Relaxed structures from a DFT study of these cases:
- RuO4 adsorbed on a full inhibitor layer of thiophene (bound by thiophene → C4H3S* + ½ H2; 3.9 per nm²) on bare TiN(100)
- RuO4 adsorbed on a full inhibitor layer of thiophene (bound by thiophene → C4H3S* + ½ H2; 3.9 per nm²), less one molecule per cell, on bare TiN(100)
- the reaction RuO4 → RuO3* + O* at a full inhibitor layer of thiophene (bound by thiophene → C4H3S* + ½ H2; 3.9 per nm²), less one molecule per cell, on bare TiN(100)

They can include metastable forms and reference structures, such as a clean host or a free molecule. Learned potentials proposed many of the starting structures, and made any amorphous part.

A slab (C28H21N80O4RuS7Ti80), relaxed in r2SCAN+rVV10 with the first 80 atoms held:
221
Lattice="13.3585 0 0 0 13.3585 0 0 0 25" pbc="T T F"
N 0 0 6
N 6.679 0 6
Ti 4.676 0.668 6
Ti 11.355 0.668 6
N 2.672 1.336 6
N 9.351 1.336 6
Ti 0.668 2.004 6
Ti 7.347 2.004 6
N 5.343 2.672 6
N 12.023 2.672 6
Ti 3.34 3.34 6
Ti 10.019 3.34 6
N 1.336 4.008 6
N 8.015 4.008 6
Ti 6.011 4.676 6
Ti 12.691 4.676 6
N 4.008 5.343 6
N 10.687 5.343 6
Ti 2.004 6.011 6
Ti 8.683 6.011 6
N 0 6.679 6
N 6.679 6.679 6
Ti 4.676 7.347 6
Ti 11.355 7.347 6
N 2.672 8.015 6
N 9.351 8.015 6
Ti 0.668 8.683 6
Ti 7.347 8.683 6
N 5.343 9.351 6
N 12.023 9.351 6
Ti 3.34 10.019 6
Ti 10.019 10.019 6
N 1.336 10.687 6
N 8.015 10.687 6
Ti 6.011 11.355 6
Ti 12.691 11.355 6
N 4.008 12.023 6
N 10.687 12.023 6
Ti 2.004 12.691 6
Ti 8.683 12.691 6
Ti 0 0 8.112
Ti 6.679 0 8.112
N 4.676 0.668 8.112
N 11.355 0.668 8.112
Ti 2.672 1.336 8.112
Ti 9.351 1.336 8.112
N 0.668 2.004 8.112
N 7.347 2.004 8.112
Ti 5.343 2.672 8.112
Ti 12.023 2.672 8.112
N 3.34 3.34 8.112
N 10.019 3.34 8.112
Ti 1.336 4.008 8.112
Ti 8.015 4.008 8.112
N 6.011 4.676 8.112
N 12.691 4.676 8.112
Ti 4.008 5.343 8.112
Ti 10.687 5.343 8.112
N 2.004 6.011 8.112
N 8.683 6.011 8.112
Ti 0 6.679 8.112
Ti 6.679 6.679 8.112
N 4.676 7.347 8.112
N 11.355 7.347 8.112
Ti 2.672 8.015 8.112
Ti 9.351 8.015 8.112
N 0.668 8.683 8.112
N 7.347 8.683 8.112
Ti 5.343 9.351 8.112
Ti 12.023 9.351 8.112
N 3.34 10.019 8.112
N 10.019 10.019 8.112
Ti 1.336 10.687 8.112
Ti 8.015 10.687 8.112
N 6.011 11.355 8.112
N 12.691 11.355 8.112
Ti 4.008 12.023 8.112
Ti 10.687 12.023 8.112
N 2.004 12.691 8.112
N 8.683 12.691 8.112
N 6.682 0.005 10.24
Ti 4.678 0.687 10.227
Ti 0.635 1.998 10.238
Ti 7.346 2.022 10.241
N 5.353 2.675 10.247
Ti 3.37 3.327 10.232
N 1.337 4.001 10.244
Ti 6.017 4.679 10.242
Ti 12.663 4.672 10.241
N 4.014 5.344 10.244
Ti 1.993 6.021 10.196
Ti 4.703 7.347 10.233
Ti 11.36 7.336 10.228
N 2.667 8.016 10.246
N 9.348 8.014 10.246
Ti 0.627 8.692 10.234
Ti 7.326 8.661 10.237
N 5.34 9.349 10.248
Ti 3.344 10 10.229
Ti 10.04 10.003 10.233
N 1.333 10.687 10.245
N 8.02 10.684 10.242
Ti 6.007 11.339 10.193
Ti 12.681 11.371 10.243
N 4 12.023 10.246
N 10.688 12.031 10.247
Ti 1.985 12.699 10.237
Ti 8.704 12.716 10.225
N 13.355 0 10.252
Ti 11.366 0.697 10.251
N 2.662 1.338 10.252
N 9.352 1.343 10.261
N 12.023 2.679 10.269
Ti 10.042 3.324 10.258
N 8.027 4.009 10.264
N 10.682 5.338 10.261
Ti 8.691 6.011 10.251
N -0.001 6.676 10.265
N 6.689 6.672 10.253
N 12.018 9.352 10.255
Ti 6.668 0.016 12.244
N 2.058 6.006 12.159
N 6.017 11.402 12.2
N 4.675 0.641 12.309
N 11.371 0.682 12.32
Ti 2.684 1.308 12.285
N 3.339 3.344 12.306
N 9.992 3.32 12.336
Ti 1.359 4.004 12.269
Ti 7.999 4.008 12.292
N 6.006 4.667 12.337
N 12.723 4.69 12.298
Ti 4.027 5.353 12.279
N 8.696 6.013 12.316
N 11.37 7.33 12.282
Ti 2.648 8.003 12.284
Ti 9.348 8.022 12.3
N 0.645 8.698 12.35
N 3.313 10.006 12.335
N 10 10.034 12.307
Ti 1.329 10.702 12.273
Ti 7.979 10.697 12.269
N 12.679 11.348 12.328
Ti 4.028 11.993 12.271
Ti 10.692 11.994 12.287
N 2.031 12.687 12.312
N 8.661 12.677 12.273
N 0.672 2.015 12.369
N 7.342 2.006 12.379
Ti 13.349 6.695 12.41
N 4.683 7.353 12.365
N 7.34 8.69 12.35
Ti 5.311 9.32 12.401
Ti 13.351 0.035 12.465
Ti 9.323 1.313 12.499
Ti 5.335 2.668 12.477
Ti 6.684 6.714 12.503
Ti 12.022 9.36 12.507
Ti 10.696 5.362 12.596
Ti 12.021 2.695 12.687
O 10.845 5.267 14.369
C 1.034 6.526 14.397
C 5.412 10.156 14.431
O 11.951 2.969 14.45
C 9.37 0.739 14.58
C 4.964 2.432 14.591
C 6.919 6.515 14.619
C 11.56 9.063 14.587
C 0.197 13.101 14.576
C 2.059 7.425 14.719
H 1.915 8.505 14.702
S 1.636 4.946 14.762
S 9.884 8.649 14.83
H 3.483 11.103 14.796
S 10.009 12.504 14.798
S 3.313 2.043 14.948
S 7.024 10.629 14.87
C 4.567 11.168 14.874
C 3.28 5.46 15.044
S 0.653 11.485 14.991
S 7.732 5.063 15.06
C 3.297 6.834 15.081
H 4.18 7.396 15.347
H 4.04 4.788 15.424
C 6.573 12.182 15.487
C 5.211 12.294 15.468
C 0.259 0.491 15.735
C 12.233 8.584 15.69
C 9.286 1.293 15.838
H 13.34 1.539 15.752
C 5.652 2.377 15.785
H 6.717 2.553 15.845
Ru 11.445 4.221 15.806
C 6.528 7.13 15.798
H 6.041 8.096 15.811
H 13.301 8.699 15.814
H 7.297 12.855 15.923
H 4.681 13.142 15.879
H 8.911 2.289 16.01
C 10.132 7.775 16.287
C 10.264 12.631 16.487
C 3.555 1.808 16.632
O 12.815 4.869 16.57
C 11.444 7.879 16.644
C 0.996 11.827 16.637
C 7.473 5.225 16.744
O 10.117 3.854 16.807
H 9.31 7.307 16.809
C 9.78 0.484 16.901
C 4.868 2.059 16.928
C 0.686 13.137 16.888
C 6.823 6.408 16.983
H 10.684 11.818 17.058
H 2.74 1.556 17.289
H 1.308 11.059 17.329
H 7.864 4.505 17.444
H 11.845 7.447 17.553
H 0.737 0.211 17.881
H 9.773 0.791 17.94
H 5.26 2.02 17.937
H 6.585 6.757 17.98

A slab (C28H21N80S7Ti80), relaxed in r2SCAN+rVV10 with the first 80 atoms held:
216
Lattice="13.3585 0 0 0 13.3585 0 0 0 25" pbc="T T F"
N 0 0 6
N 6.679 0 6
Ti 4.676 0.668 6
Ti 11.355 0.668 6
N 2.672 1.336 6
N 9.351 1.336 6
Ti 0.668 2.004 6
Ti 7.347 2.004 6
N 5.343 2.672 6
N 12.023 2.672 6
Ti 3.34 3.34 6
Ti 10.019 3.34 6
N 1.336 4.008 6
N 8.015 4.008 6
Ti 6.011 4.676 6
Ti 12.691 4.676 6
N 4.008 5.343 6
N 10.687 5.343 6
Ti 2.004 6.011 6
Ti 8.683 6.011 6
N 0 6.679 6
N 6.679 6.679 6
Ti 4.676 7.347 6
Ti 11.355 7.347 6
N 2.672 8.015 6
N 9.351 8.015 6
Ti 0.668 8.683 6
Ti 7.347 8.683 6
N 5.343 9.351 6
N 12.023 9.351 6
Ti 3.34 10.019 6
Ti 10.019 10.019 6
N 1.336 10.687 6
N 8.015 10.687 6
Ti 6.011 11.355 6
Ti 12.691 11.355 6
N 4.008 12.023 6
N 10.687 12.023 6
Ti 2.004 12.691 6
Ti 8.683 12.691 6
Ti 0 0 8.112
Ti 6.679 0 8.112
N 4.676 0.668 8.112
N 11.355 0.668 8.112
Ti 2.672 1.336 8.112
Ti 9.351 1.336 8.112
N 0.668 2.004 8.112
N 7.347 2.004 8.112
Ti 5.343 2.672 8.112
Ti 12.023 2.672 8.112
N 3.34 3.34 8.112
N 10.019 3.34 8.112
Ti 1.336 4.008 8.112
Ti 8.015 4.008 8.112
N 6.011 4.676 8.112
N 12.691 4.676 8.112
Ti 4.008 5.343 8.112
Ti 10.687 5.343 8.112
N 2.004 6.011 8.112
N 8.683 6.011 8.112
Ti 0 6.679 8.112
Ti 6.679 6.679 8.112
N 4.676 7.347 8.112
N 11.355 7.347 8.112
Ti 2.672 8.015 8.112
Ti 9.351 8.015 8.112
N 0.668 8.683 8.112
N 7.347 8.683 8.112
Ti 5.343 9.351 8.112
Ti 12.023 9.351 8.112
N 3.34 10.019 8.112
N 10.019 10.019 8.112
Ti 1.336 10.687 8.112
Ti 8.015 10.687 8.112
N 6.011 11.355 8.112
N 12.691 11.355 8.112
Ti 4.008 12.023 8.112
Ti 10.687 12.023 8.112
N 2.004 12.691 8.112
N 8.683 12.691 8.112
N 6.68 0.004 10.243
Ti 4.675 0.688 10.231
Ti 11.364 0.661 10.229
N 2.673 1.335 10.25
Ti 0.669 1.985 10.235
Ti 7.343 2.02 10.235
N 5.348 2.674 10.247
Ti 3.356 3.329 10.239
Ti 9.998 3.306 10.232
N 1.343 4.001 10.241
Ti 6.026 4.665 10.24
Ti 12.705 4.695 10.234
N 4.016 5.344 10.247
N 10.681 5.342 10.25
Ti 1.993 6.02 10.202
Ti 8.66 6.029 10.233
Ti 4.708 7.35 10.24
Ti 11.368 7.367 10.222
N 9.349 8.019 10.245
Ti 0.627 8.677 10.241
Ti 7.326 8.672 10.243
Ti 3.347 9.998 10.232
Ti 10.033 10.011 10.24
N 1.334 10.682 10.25
N 8.02 10.69 10.248
Ti 6.007 11.334 10.199
Ti 12.683 11.364 10.246
N 4.001 12.022 10.248
N 10.684 12.022 10.25
Ti 1.987 12.7 10.232
Ti 8.699 12.723 10.238
N 0 13.355 10.243
N 9.351 1.337 10.25
N 12.024 2.677 10.25
N 8.019 4.012 10.25
N -0.001 6.681 10.257
N 6.679 6.673 10.254
N 2.668 8.013 10.253
N 5.34 9.348 10.255
N 12.017 9.361 10.258
Ti 6.674 0.019 12.245
Ti 12.02 2.671 12.245
Ti 10.693 5.333 12.236
N 2.054 5.993 12.195
N 6.015 11.402 12.212
N 4.677 0.642 12.312
N 11.377 0.676 12.294
Ti 2.674 1.321 12.286
N 3.339 3.347 12.319
Ti 1.337 4.02 12.28
Ti 8.015 4.002 12.293
N 6.007 4.665 12.332
Ti 4.03 5.345 12.256
N 8.707 6.011 12.301
N 11.362 7.32 12.311
Ti 2.647 7.998 12.282
Ti 9.354 8.017 12.296
N 3.312 10.004 12.341
N 9.998 10.039 12.314
Ti 1.33 10.7 12.264
Ti 7.981 10.697 12.278
N 12.684 11.356 12.346
Ti 4.026 11.993 12.269
Ti 10.685 12.027 12.297
N 2.027 12.683 12.316
N 8.663 12.69 12.32
N 0.665 2.019 12.371
N 7.345 2.006 12.372
N 10.025 3.343 12.381
N 12.684 4.674 12.372
Ti 13.324 6.69 12.407
N 4.674 7.342 12.394
N 0.648 8.7 12.355
N 7.342 8.69 12.354
Ti 5.309 9.309 12.412
Ti 0 0.03 12.454
Ti 9.337 1.344 12.465
Ti 5.341 2.672 12.467
Ti 6.7 6.702 12.477
Ti 12.021 9.371 12.495
C 0.882 6.538 14.43
C 5.41 10.124 14.457
C 9.604 0.975 14.575
C 5.019 2.454 14.586
C 7.043 6.434 14.601
C 11.571 9.124 14.602
C 0.209 13.235 14.574
H 1.847 8.468 14.726
C 1.916 7.384 14.822
S 9.912 8.655 14.831
H 3.471 11.05 14.814
S 1.364 4.933 14.88
S 7.015 10.609 14.904
C 4.553 11.123 14.908
S 9.967 12.669 14.916
S 3.384 2.049 14.986
S 8.055 5.07 14.953
S 0.611 11.652 15.129
C 2.957 5.384 15.415
C 3.067 6.745 15.367
C 6.544 12.149 15.54
C 5.181 12.249 15.516
H 0.063 1.785 15.589
C 0.287 0.725 15.661
C 9.911 1.689 15.716
H 3.95 7.274 15.699
C 12.238 8.726 15.74
C 5.749 2.403 15.756
H 6.815 2.583 15.779
H 9.794 2.767 15.771
H 3.648 4.673 15.846
C 6.56 6.89 15.81
H 5.947 7.781 15.879
H 13.296 8.894 15.881
H 4.643 13.093 15.926
H 7.26 12.827 15.981
C 10.159 7.848 16.325
C 10.554 12.949 16.505
C 7.741 5.06 16.643
C 3.681 1.821 16.665
C 11.46 8.025 16.705
C 0.927 12.126 16.748
C 10.418 0.917 16.803
C 0.669 0.106 16.881
C 5 2.08 16.922
H 9.342 7.387 16.859
C 6.941 6.126 16.951
H 10.922 12.143 17.121
H 2.892 1.549 17.346
H 8.189 4.336 17.305
H 1.213 11.414 17.506
H 11.853 7.669 17.65
H 0.728 0.624 17.832
H 10.684 1.333 17.767
H 5.422 2.037 17.919
H 6.651 6.369 17.966

A slab (C28H21N80O4RuS7Ti80, net moment 1 μB), relaxed in r2SCAN+rVV10 with the first 80 atoms held:
221
Lattice="13.3585 0 0 0 13.3585 0 0 0 25" pbc="T T F"
N 0 0 6
N 6.679 0 6
Ti 4.676 0.668 6
Ti 11.355 0.668 6
N 2.672 1.336 6
N 9.351 1.336 6
Ti 0.668 2.004 6
Ti 7.347 2.004 6
N 5.343 2.672 6
N 12.023 2.672 6
Ti 3.34 3.34 6
Ti 10.019 3.34 6
N 1.336 4.008 6
N 8.015 4.008 6
Ti 6.011 4.676 6
Ti 12.691 4.676 6
N 4.008 5.343 6
N 10.687 5.343 6
Ti 2.004 6.011 6
Ti 8.683 6.011 6
N 0 6.679 6
N 6.679 6.679 6
Ti 4.676 7.347 6
Ti 11.355 7.347 6
N 2.672 8.015 6
N 9.351 8.015 6
Ti 0.668 8.683 6
Ti 7.347 8.683 6
N 5.343 9.351 6
N 12.023 9.351 6
Ti 3.34 10.019 6
Ti 10.019 10.019 6
N 1.336 10.687 6
N 8.015 10.687 6
Ti 6.011 11.355 6
Ti 12.691 11.355 6
N 4.008 12.023 6
N 10.687 12.023 6
Ti 2.004 12.691 6
Ti 8.683 12.691 6
Ti 0 0 8.112
Ti 6.679 0 8.112
N 4.676 0.668 8.112
N 11.355 0.668 8.112
Ti 2.672 1.336 8.112
Ti 9.351 1.336 8.112
N 0.668 2.004 8.112
N 7.347 2.004 8.112
Ti 5.343 2.672 8.112
Ti 12.023 2.672 8.112
N 3.34 3.34 8.112
N 10.019 3.34 8.112
Ti 1.336 4.008 8.112
Ti 8.015 4.008 8.112
N 6.011 4.676 8.112
N 12.691 4.676 8.112
Ti 4.008 5.343 8.112
Ti 10.687 5.343 8.112
N 2.004 6.011 8.112
N 8.683 6.011 8.112
Ti 0 6.679 8.112
Ti 6.679 6.679 8.112
N 4.676 7.347 8.112
N 11.355 7.347 8.112
Ti 2.672 8.015 8.112
Ti 9.351 8.015 8.112
N 0.668 8.683 8.112
N 7.347 8.683 8.112
Ti 5.343 9.351 8.112
Ti 12.023 9.351 8.112
N 3.34 10.019 8.112
N 10.019 10.019 8.112
Ti 1.336 10.687 8.112
Ti 8.015 10.687 8.112
N 6.011 11.355 8.112
N 12.691 11.355 8.112
Ti 4.008 12.023 8.112
Ti 10.687 12.023 8.112
N 2.004 12.691 8.112
N 8.683 12.691 8.112
N 6.683 0.005 10.24
Ti 4.679 0.687 10.228
Ti 0.634 1.998 10.237
Ti 7.346 2.022 10.241
N 5.353 2.675 10.247
Ti 3.37 3.326 10.232
N 1.336 4.002 10.245
Ti 6.017 4.68 10.241
Ti 12.66 4.671 10.241
N 4.014 5.344 10.244
Ti 1.993 6.02 10.197
Ti 4.703 7.347 10.233
Ti 11.359 7.334 10.229
N 2.666 8.016 10.246
N 9.348 8.014 10.246
Ti 0.626 8.692 10.234
Ti 7.326 8.661 10.238
N 5.34 9.349 10.248
Ti 3.344 10 10.229
Ti 10.041 10.003 10.234
N 1.333 10.687 10.245
N 8.02 10.684 10.243
Ti 6.007 11.339 10.194
Ti 12.68 11.371 10.243
N 4 12.023 10.246
N 10.688 12.031 10.248
Ti 1.985 12.699 10.237
Ti 8.704 12.716 10.225
N 13.356 0 10.252
Ti 11.366 0.698 10.253
N 2.662 1.338 10.252
N 9.352 1.344 10.261
N 12.023 2.679 10.263
Ti 10.044 3.326 10.259
N 8.027 4.009 10.265
N 10.682 5.338 10.258
Ti 8.692 6.01 10.252
N -0.001 6.675 10.264
N 6.689 6.672 10.253
N 12.017 9.352 10.256
Ti 6.667 0.016 12.244
N 2.058 6.006 12.16
N 6.017 11.402 12.2
N 4.676 0.642 12.309
N 11.371 0.682 12.319
Ti 2.685 1.309 12.286
N 3.339 3.344 12.306
N 9.992 3.32 12.336
Ti 1.359 4.005 12.27
Ti 8 4.008 12.293
N 6.006 4.667 12.336
N 12.722 4.69 12.297
Ti 4.026 5.353 12.277
N 8.696 6.012 12.316
N 11.371 7.329 12.283
Ti 2.649 8.002 12.283
Ti 9.348 8.021 12.3
N 0.644 8.699 12.348
N 7.34 8.69 12.35
N 3.312 10.006 12.335
N 10 10.034 12.307
Ti 1.329 10.702 12.274
Ti 7.979 10.697 12.27
N 12.679 11.348 12.328
Ti 4.028 11.993 12.271
Ti 10.691 11.994 12.29
N 2.031 12.688 12.312
N 8.661 12.677 12.272
N 0.673 2.016 12.365
N 7.342 2.007 12.378
Ti 13.349 6.697 12.408
N 4.681 7.353 12.366
Ti 5.31 9.319 12.401
Ti 13.352 0.035 12.466
Ti 9.321 1.312 12.499
Ti 5.336 2.669 12.477
Ti 6.683 6.713 12.507
Ti 12.022 9.361 12.511
Ti 10.697 5.362 12.628
Ti 12.021 2.695 12.712
O 10.857 5.258 14.375
C 1.022 6.529 14.397
C 5.41 10.159 14.43
O 11.947 2.961 14.454
C 9.373 0.739 14.576
C 4.968 2.435 14.59
C 6.916 6.515 14.618
C 11.557 9.067 14.589
C 0.2 13.102 14.575
C 2.046 7.426 14.723
H 1.904 8.507 14.702
S 1.617 4.949 14.768
S 9.883 8.646 14.828
H 3.481 11.109 14.793
S 9.993 12.495 14.796
S 3.317 2.048 14.949
S 7.022 10.631 14.869
C 4.565 11.173 14.871
S 0.657 11.486 14.987
S 7.74 5.069 15.062
C 3.259 5.46 15.064
C 3.281 6.834 15.096
H 4.016 4.787 15.448
H 4.163 7.395 15.368
C 6.572 12.186 15.482
C 5.21 12.3 15.463
C 0.265 0.491 15.735
C 12.23 8.589 15.693
C 9.333 1.311 15.827
H 13.345 1.539 15.756
C 5.659 2.379 15.782
H 6.724 2.554 15.841
Ru 11.451 4.211 15.843
C 6.516 7.128 15.795
H 6.024 8.092 15.806
H 13.296 8.709 15.822
H 7.297 12.86 15.918
H 4.682 13.149 15.873
H 8.983 2.317 16
C 10.131 7.769 16.284
C 10.3 12.643 16.475
C 3.562 1.814 16.633
O 12.829 4.816 16.642
C 11.442 7.879 16.644
C 1.006 11.826 16.633
C 7.472 5.23 16.745
H 9.312 7.294 16.801
C 9.845 0.507 16.887
C 4.875 2.064 16.927
O 10.121 3.887 16.872
C 0.697 13.136 16.886
C 6.812 6.408 16.981
H 10.726 11.831 17.045
H 2.747 1.565 17.292
H 1.321 11.058 17.323
H 7.874 4.517 17.445
H 11.843 7.445 17.552
H 0.751 0.209 17.878
H 9.872 0.829 17.921
H 5.268 2.027 17.936
H 6.57 6.756 17.977

A slab (C28H21N80O4RuS7Ti80, net moment 0.9 μB), relaxed in r2SCAN+rVV10 with the first 80 atoms held:
221
Lattice="13.3585 0 0 0 13.3585 0 0 0 25" pbc="T T F"
N 0 0 6
N 6.679 0 6
Ti 4.676 0.668 6
Ti 11.355 0.668 6
N 2.672 1.336 6
N 9.351 1.336 6
Ti 0.668 2.004 6
Ti 7.347 2.004 6
N 5.343 2.672 6
N 12.023 2.672 6
Ti 3.34 3.34 6
Ti 10.019 3.34 6
N 1.336 4.008 6
N 8.015 4.008 6
Ti 6.011 4.676 6
Ti 12.691 4.676 6
N 4.008 5.343 6
N 10.687 5.343 6
Ti 2.004 6.011 6
Ti 8.683 6.011 6
N 0 6.679 6
N 6.679 6.679 6
Ti 4.676 7.347 6
Ti 11.355 7.347 6
N 2.672 8.015 6
N 9.351 8.015 6
Ti 0.668 8.683 6
Ti 7.347 8.683 6
N 5.343 9.351 6
N 12.023 9.351 6
Ti 3.34 10.019 6
Ti 10.019 10.019 6
N 1.336 10.687 6
N 8.015 10.687 6
Ti 6.011 11.355 6
Ti 12.691 11.355 6
N 4.008 12.023 6
N 10.687 12.023 6
Ti 2.004 12.691 6
Ti 8.683 12.691 6
Ti 0 0 8.112
Ti 6.679 0 8.112
N 4.676 0.668 8.112
N 11.355 0.668 8.112
Ti 2.672 1.336 8.112
Ti 9.351 1.336 8.112
N 0.668 2.004 8.112
N 7.347 2.004 8.112
Ti 5.343 2.672 8.112
Ti 12.023 2.672 8.112
N 3.34 3.34 8.112
N 10.019 3.34 8.112
Ti 1.336 4.008 8.112
Ti 8.015 4.008 8.112
N 6.011 4.676 8.112
N 12.691 4.676 8.112
Ti 4.008 5.343 8.112
Ti 10.687 5.343 8.112
N 2.004 6.011 8.112
N 8.683 6.011 8.112
Ti 0 6.679 8.112
Ti 6.679 6.679 8.112
N 4.676 7.347 8.112
N 11.355 7.347 8.112
Ti 2.672 8.015 8.112
Ti 9.351 8.015 8.112
N 0.668 8.683 8.112
N 7.347 8.683 8.112
Ti 5.343 9.351 8.112
Ti 12.023 9.351 8.112
N 3.34 10.019 8.112
N 10.019 10.019 8.112
Ti 1.336 10.687 8.112
Ti 8.015 10.687 8.112
N 6.011 11.355 8.112
N 12.691 11.355 8.112
Ti 4.008 12.023 8.112
Ti 10.687 12.023 8.112
N 2.004 12.691 8.112
N 8.683 12.691 8.112
N 6.68 0.004 10.235
Ti 4.684 0.7 10.21
Ti 11.379 0.692 10.23
N 2.667 1.34 10.249
N 9.356 1.341 10.249
Ti 0.654 2.021 10.233
Ti 7.352 2.024 10.229
N 12.024 2.672 10.24
Ti 3.332 3.347 10.237
Ti 10.039 3.327 10.243
N 1.338 4.008 10.226
Ti 6.009 4.686 10.241
N 10.683 5.339 10.229
Ti 8.693 6.013 10.245
N 13.357 6.679 10.235
Ti 11.381 7.328 10.239
Ti 4.682 7.359 10.241
Ti 0.659 8.672 10.225
Ti 7.317 8.665 10.238
N 5.341 9.35 10.242
N 12.022 9.35 10.249
Ti 3.343 9.98 10.223
Ti 10.024 10.004 10.227
N 8.02 10.688 10.239
Ti 6.014 11.328 10.209
Ti 12.693 11.35 10.229
N 4 12.021 10.24
Ti 1.973 12.704 10.225
Ti 8.693 12.722 10.226
N 13.357 0.001 10.252
N 5.341 2.684 10.251
N 8.023 4.013 10.256
Ti 12.686 4.668 10.272
N 4.001 5.354 10.263
Ti 1.974 6.018 10.251
N 6.682 6.674 10.258
N 2.669 8.008 10.253
N 9.353 8.015 10.259
N 1.338 10.68 10.251
N 10.69 12.031 10.251
Ti 6.673 0.019 12.231
Ti 4.021 12.012 12.221
Ti 10.685 12.017 12.248
N 4.68 0.63 12.268
N 11.375 0.644 12.33
Ti 2.697 1.316 12.297
N 0.692 1.976 12.298
N 9.99 3.306 12.322
N 3.342 3.351 12.325
Ti 7.99 3.993 12.292
N 5.998 4.672 12.328
N 12.685 4.683 12.291
Ti 4.019 5.349 12.309
N 1.997 6.009 12.254
N 8.699 6.017 12.3
N 4.693 7.359 12.336
N 11.342 7.362 12.28
Ti 9.353 8.039 12.303
N 7.351 8.685 12.342
N 3.337 10.03 12.349
N 9.985 10.05 12.286
Ti 1.34 10.694 12.282
Ti 8.002 10.711 12.273
N 12.681 11.347 12.324
N 6.006 11.4 12.256
N 2.03 12.688 12.292
N 8.678 12.687 12.329
N 7.337 2.006 12.353
N 0.669 8.701 12.369
Ti 5.334 9.352 12.446
Ti 9.331 1.312 12.506
Ti 5.347 2.681 12.468
Ti 6.694 6.71 12.528
Ti 2.68 8.05 12.487
Ti 12.021 9.383 12.462
Ti 0.03 13.352 12.489
Ti 12.022 2.611 12.639
Ti 1.381 3.993 12.642
Ti 10.626 5.327 12.643
Ti 0.008 6.745 12.647
Ru 12.667 4.557 14.283
O 12.12 2.661 14.403
O 1.234 4.031 14.387
O 10.762 5.18 14.382
O 13.227 6.482 14.36
C 5.017 2.235 14.522
C 11.503 9.319 14.521
C 5.621 9.813 14.514
C 9.386 1.029 14.617
C 6.942 6.386 14.623
C 2.746 7.66 14.558
C 0.372 13.054 14.593
S 3.359 1.887 14.914
S 7.503 4.788 14.922
S 3.712 6.269 14.917
S 10.325 8.11 14.925
S 7.254 10.25 14.884
S 1.457 11.739 14.931
H 9.367 12.221 14.872
C 9.442 13.199 15.337
C 5.807 1.574 15.442
H 6.89 1.622 15.423
H 12.178 11.1 15.545
H 3.788 9.945 15.64
C 4.849 10.159 15.602
C 11.541 10.227 15.556
S 9.532 2.324 15.74
C 1.937 7.889 15.653
H 1.192 8.678 15.671
C 13.191 0.098 15.799
H 12.487 0.919 15.86
C 6.823 7.003 15.859
H 6.429 8.002 15.977
C 3.739 0.827 16.216
C 5.092 0.807 16.406
C 2.976 5.953 16.429
C 9.867 8.846 16.407
C 6.892 10.94 16.416
C 7.617 4.948 16.619
C 10.652 9.941 16.633
C 1.125 11.687 16.615
C 2.08 6.95 16.709
C 5.561 10.767 16.674
C 9.587 13.352 16.735
H 2.96 0.37 16.807
C 0.265 12.706 16.93
H 3.282 5.118 17.039
C 7.188 6.202 16.967
H 9.131 8.386 17.048
H 7.663 11.353 17.046
C 9.628 1.313 17.11
H 5.571 0.267 17.212
H 7.934 4.132 17.247
H 1.606 10.974 17.267
H 9.664 12.532 17.435
H 1.528 7 17.64
H 10.621 10.509 17.554
H 5.104 11.059 17.612
H 13.306 12.913 17.945
H 7.118 6.531 17.997
H 9.73 1.72 18.105
